Relaxed point defects in MgMoO4 (P2/c)

Each is one defect in a periodic cell, named by the atoms that it adds and removes. Nearby atoms may have rearranged, and its site needn't be the most stable one. Unless it was free, the lattice is the bulk crystal's, which may come from another functional.

One interstitial Ni atom (Mg16Mo16NiO64, charge +3, atomic moments summing to 1 μB), loosely relaxed in r2SCAN:
97
Lattice="9.3801 -5.7002 0.0075 -9.3801 -5.7002 -0.0075 0.0024 -5.7002 -9.7688" pbc="T T T"
O -3.363 -14.853 -9.489
O 1.379 -14.892 -9.458
O -3.416 -9.167 -9.481
O 1.321 -9.131 -9.442
O -3.529 -12.095 -9.274
O 1.131 -12.085 -9.287
O 5.822 -12.087 -9.268
O 1.149 -6.356 -9.265
Mg 4.7 -10.407 -8.576
Mo 2.344 -7.444 -8.554
Mg 0.001 -16.066 -8.544
Mo -2.318 -13.165 -8.545
Mo 2.322 -13.163 -8.54
Mg -4.699 -10.41 -8.508
Mg 0.001 -10.361 -8.543
Mo -2.341 -7.445 -8.532
O -5.82 -12.085 -7.817
O -1.128 -12.083 -7.801
O 3.532 -12.092 -7.813
O -1.146 -6.355 -7.823
O -1.375 -14.89 -7.63
O -6.015 -9.151 -7.606
O 3.417 -9.164 -7.603
O -1.321 -9.131 -7.644
O 1.32 -13.625 -7.045
O -3.344 -7.945 -7.042
O 1.407 -7.906 -6.969
O 6.042 -7.94 -6.978
O 5.798 -10.755 -6.853
O -3.515 -10.708 -6.848
O 1.177 -10.667 -6.84
O 1.134 -4.979 -6.831
Mo 2.407 -9.61 -6.157
Mo 6.953 -9.635 -6.156
Mg -0.03 -6.665 -6.155
Mg 4.73 -6.622 -6.158
Mg 0.075 -12.325 -6.133
Mo -7.024 -9.62 -6.097
Mo -2.318 -9.624 -6.107
Mg -4.704 -6.779 -6.135
O -5.832 -10.712 -5.352
O -1.11 -10.703 -5.36
O -1.207 -4.933 -5.355
O 3.532 -10.693 -5.344
O -1.251 -13.593 -5.189
O -6.04 -7.944 -5.172
O -1.294 -7.933 -5.177
O 3.501 -7.895 -5.074
O -3.334 -9.192 -4.607
O -8.066 -9.137 -4.585
O 1.372 -9.05 -4.559
O 5.937 -9.204 -4.548
O 1.164 -12.044 -4.391
O -3.548 -6.464 -4.444
O 5.844 -6.55 -4.365
O 1.062 -6.298 -4.431
Mg 4.692 -10.666 -3.657
Mg -4.693 -10.369 -3.661
Mg 0.039 -10.335 -3.658
Ni 4.69 -7.973 -3.651
Mo -7.067 -7.482 -3.661
Mo -2.311 -7.484 -3.664
Mo 2.065 -7.477 -3.653
Mo 7.319 -7.486 -3.655
Mg -0.039 -4.637 -3.661
O -1.063 -12 -2.889
O -5.831 -6.461 -2.882
O 3.523 -6.532 -2.938
O -1.163 -6.344 -2.927
O 3.455 -9.196 -2.766
O -1.37 -3.352 -2.759
O -6.049 -9.188 -2.717
O -1.315 -9.137 -2.741
O -3.339 -7.946 -2.151
O 5.88 -7.898 -2.23
O 1.253 -7.895 -2.129
O 1.294 -2.232 -2.14
O 1.211 -10.629 -1.966
O -3.531 -4.994 -1.974
O 1.108 -5.002 -1.956
O 5.831 -5.013 -1.965
Mo -2.357 -9.622 -1.229
Mo 2.427 -9.63 -1.154
Mg -4.676 -6.78 -1.19
Mg -0.074 -6.626 -1.185
Mg 4.649 -6.617 -1.151
Mo -2.41 -3.911 -1.156
Mo 2.314 -3.922 -1.209
Mg 0.03 -0.965 -1.162
O -1.133 -10.679 -0.488
O -5.797 -5.051 -0.467
O -1.177 -4.967 -0.477
O 3.513 -5.004 -0.467
O -1.319 -7.926 -0.272
O 3.339 -7.937 -0.332
O -1.408 -2.207 -0.348
O 3.344 -2.243 -0.274
